Relaxed structures from a DFT study of CH2CHCHCH2 adsorbed on Ir(211)

They can include metastable forms and reference structures, such as a clean host or a free molecule. Learned potentials proposed many of the starting structures, and made any amorphous part.

A slab (C4H6Ir72), relaxed in rev-vdW-DF2 with the first 36 atoms held:
82
Lattice="10.5678 0 0 -2.1136 10.3543 0 0 0 25" pbc="T T F"
Ir 9.511 0.863 6
Ir 7.397 2.589 6
Ir 5.284 4.314 6
Ir 3.17 6.04 6
Ir 1.057 7.766 6
Ir -1.057 9.492 6
Ir 3.523 0 6.788
Ir 1.409 1.726 6.788
Ir -0.705 3.451 6.788
Ir 7.75 5.177 6.788
Ir 5.636 6.903 6.788
Ir 3.523 8.629 6.788
Ir 5.988 0.863 7.575
Ir 3.875 2.589 7.575
Ir 1.761 4.314 7.575
Ir -0.352 6.04 7.575
Ir 8.102 7.766 7.575
Ir 5.988 9.492 7.575
Ir 0 0 8.363
Ir 8.454 1.726 8.363
Ir 6.341 3.451 8.363
Ir 4.227 5.177 8.363
Ir 2.114 6.903 8.363
Ir 0 8.629 8.363
Ir 2.466 0.863 9.151
Ir 0.352 2.589 9.151
Ir 8.806 4.314 9.151
Ir 6.693 6.04 9.151
Ir 4.579 7.766 9.151
Ir 2.466 9.492 9.151
Ir 7.045 0 9.938
Ir 4.932 1.726 9.938
Ir 2.818 3.451 9.938
Ir 0.705 5.177 9.938
Ir -1.409 6.903 9.938
Ir 7.045 8.629 9.938
Ir 9.496 0.843 10.718
Ir 7.38 2.571 10.719
Ir 5.269 4.293 10.719
Ir 3.156 6.021 10.714
Ir 1.039 7.75 10.716
Ir -1.076 9.474 10.722
Ir 1.392 1.704 11.455
Ir 9.843 3.429 11.456
Ir 7.731 5.156 11.454
Ir 5.618 6.873 11.462
Ir 3.506 8.61 11.456
Ir 1.381 10.332 11.464
Ir 5.986 0.874 12.256
Ir 3.876 2.61 12.275
Ir 1.765 4.324 12.259
Ir -0.342 6.042 12.27
Ir 8.126 7.771 12.279
Ir 6.001 9.494 12.255
Ir 6.331 3.453 13.148
Ir 4.227 5.176 13.137
Ir 2.125 6.918 13.107
Ir -0.002 8.63 13.141
Ir 0.003 0.002 13.15
Ir 8.456 1.729 13.153
Ir 2.46 0.868 13.791
Ir 0.334 2.561 13.763
Ir 8.759 4.288 13.761
Ir 6.693 6.037 13.788
Ir 4.566 7.759 13.775
Ir 2.462 9.478 13.777
Ir 4.89 1.643 14.506
Ir 0.661 5.128 14.513
Ir 6.971 8.574 14.508
Ir 4.874 10.284 14.501
Ir 2.727 3.396 14.573
Ir 9.104 6.799 14.58
H 2.202 6.499 16.26
C 1.699 5.53 16.374
C 2.574 4.342 16.499
C -0.547 6.765 16.528
C 0.283 5.539 16.616
H 0.027 7.7 16.604
H 3.607 4.587 16.783
H 2.156 3.542 17.13
H -0.179 4.652 17.064
H 9.156 6.765 17.208

A slab (C4H6Ir72), relaxed in rev-vdW-DF2 with the first 36 atoms held:
82
Lattice="10.5678 0 0 -2.1136 10.3543 0 0 0 25" pbc="T T F"
Ir 9.511 0.863 6
Ir 7.397 2.589 6
Ir 5.284 4.314 6
Ir 3.17 6.04 6
Ir 1.057 7.766 6
Ir -1.057 9.492 6
Ir 3.523 0 6.788
Ir 1.409 1.726 6.788
Ir -0.705 3.451 6.788
Ir 7.75 5.177 6.788
Ir 5.636 6.903 6.788
Ir 3.523 8.629 6.788
Ir 5.988 0.863 7.575
Ir 3.875 2.589 7.575
Ir 1.761 4.314 7.575
Ir -0.352 6.04 7.575
Ir 8.102 7.766 7.575
Ir 5.988 9.492 7.575
Ir 0 0 8.363
Ir 8.454 1.726 8.363
Ir 6.341 3.451 8.363
Ir 4.227 5.177 8.363
Ir 2.114 6.903 8.363
Ir 0 8.629 8.363
Ir 2.466 0.863 9.151
Ir 0.352 2.589 9.151
Ir 8.806 4.314 9.151
Ir 6.693 6.04 9.151
Ir 4.579 7.766 9.151
Ir 2.466 9.492 9.151
Ir 7.045 0 9.938
Ir 4.932 1.726 9.938
Ir 2.818 3.451 9.938
Ir 0.705 5.177 9.938
Ir -1.409 6.903 9.938
Ir 7.045 8.629 9.938
Ir 9.497 0.846 10.719
Ir 7.382 2.571 10.714
Ir 5.269 4.293 10.718
Ir 3.153 6.018 10.726
Ir 1.039 7.747 10.717
Ir -1.071 9.473 10.714
Ir 1.389 1.706 11.459
Ir 9.848 3.428 11.46
Ir 7.734 5.154 11.454
Ir 5.619 6.878 11.454
Ir 3.502 8.607 11.453
Ir 1.39 10.334 11.454
Ir 5.989 0.875 12.255
Ir 3.858 2.611 12.279
Ir 1.766 4.32 12.303
Ir -0.327 6.028 12.279
Ir 8.114 7.769 12.255
Ir 5.994 9.498 12.251
Ir 8.447 1.725 13.147
Ir 6.345 3.459 13.142
Ir 4.234 5.184 13.127
Ir 2.119 6.911 13.126
Ir 0.006 8.634 13.143
Ir 8.454 10.347 13.147
Ir 2.456 0.84 13.774
Ir 0.32 2.549 13.767
Ir 8.787 4.3 13.774
Ir 6.678 6.03 13.774
Ir 4.575 7.761 13.777
Ir 2.46 9.474 13.774
Ir 4.895 1.634 14.491
Ir 9.076 6.849 14.491
Ir 6.987 8.554 14.5
Ir 4.87 10.282 14.5
Ir 2.808 3.376 14.579
Ir 0.636 5.156 14.577
C 3.45 3.943 16.539
H 3.732 5 16.541
C 1.096 5.914 16.523
H 2.087 6.375 16.512
C 2.08 3.555 16.656
C 0.953 4.498 16.657
H 4.213 3.276 16.946
H 0.309 6.555 16.927
H 1.852 2.551 17.024
H 0.007 4.103 17.037

A slab (C4H6Ir72), relaxed in rev-vdW-DF2 with the first 36 atoms held:
82
Lattice="10.5678 0 0 -2.1136 10.3543 0 0 0 25" pbc="T T F"
Ir 9.511 0.863 6
Ir 7.397 2.589 6
Ir 5.284 4.314 6
Ir 3.17 6.04 6
Ir 1.057 7.766 6
Ir -1.057 9.492 6
Ir 3.523 0 6.788
Ir 1.409 1.726 6.788
Ir -0.705 3.451 6.788
Ir 7.75 5.177 6.788
Ir 5.636 6.903 6.788
Ir 3.523 8.629 6.788
Ir 5.988 0.863 7.575
Ir 3.875 2.589 7.575
Ir 1.761 4.314 7.575
Ir -0.352 6.04 7.575
Ir 8.102 7.766 7.575
Ir 5.988 9.492 7.575
Ir 0 0 8.363
Ir 8.454 1.726 8.363
Ir 6.341 3.451 8.363
Ir 4.227 5.177 8.363
Ir 2.114 6.903 8.363
Ir 0 8.629 8.363
Ir 2.466 0.863 9.151
Ir 0.352 2.589 9.151
Ir 8.806 4.314 9.151
Ir 6.693 6.04 9.151
Ir 4.579 7.766 9.151
Ir 2.466 9.492 9.151
Ir 7.045 0 9.938
Ir 4.932 1.726 9.938
Ir 2.818 3.451 9.938
Ir 0.705 5.177 9.938
Ir -1.409 6.903 9.938
Ir 7.045 8.629 9.938
Ir 9.496 0.841 10.717
Ir 7.379 2.566 10.72
Ir 5.266 4.295 10.717
Ir 3.155 6.021 10.717
Ir 1.043 7.749 10.718
Ir -1.072 9.473 10.717
Ir 1.394 1.7 11.456
Ir 9.845 3.427 11.452
Ir 7.73 5.155 11.452
Ir 5.613 6.883 11.456
Ir 3.506 8.608 11.458
Ir 1.393 10.334 11.458
Ir 5.988 0.863 12.295
Ir 3.9 2.577 12.285
Ir 1.775 4.315 12.26
Ir -0.344 6.05 12.251
Ir 8.099 7.78 12.26
Ir 5.972 9.514 12.285
Ir 10.561 0.003 13.143
Ir 8.458 1.736 13.121
Ir 6.35 3.457 13.121
Ir 4.231 5.171 13.143
Ir 2.114 6.905 13.151
Ir 0.002 8.629 13.152
Ir 2.431 0.846 13.773
Ir 0.331 2.577 13.773
Ir 8.8 4.307 13.771
Ir 6.686 6.017 13.773
Ir 4.57 7.729 13.773
Ir 2.444 9.465 13.767
Ir 2.723 3.397 14.493
Ir 0.643 5.104 14.501
Ir 9.1 6.828 14.501
Ir 7.011 8.524 14.493
Ir 4.877 1.701 14.572
Ir 4.919 10.296 14.572
C 7.07 1.027 16.48
C 5.933 1.955 16.479
H 8.056 1.494 16.562
H 6.193 3.015 16.562
C 4.574 1.569 16.701
C 4.85 9.973 16.7
H 4.323 0.546 16.992
H 3.898 9.523 16.991
H 3.884 2.324 17.084
H 5.728 9.448 17.084
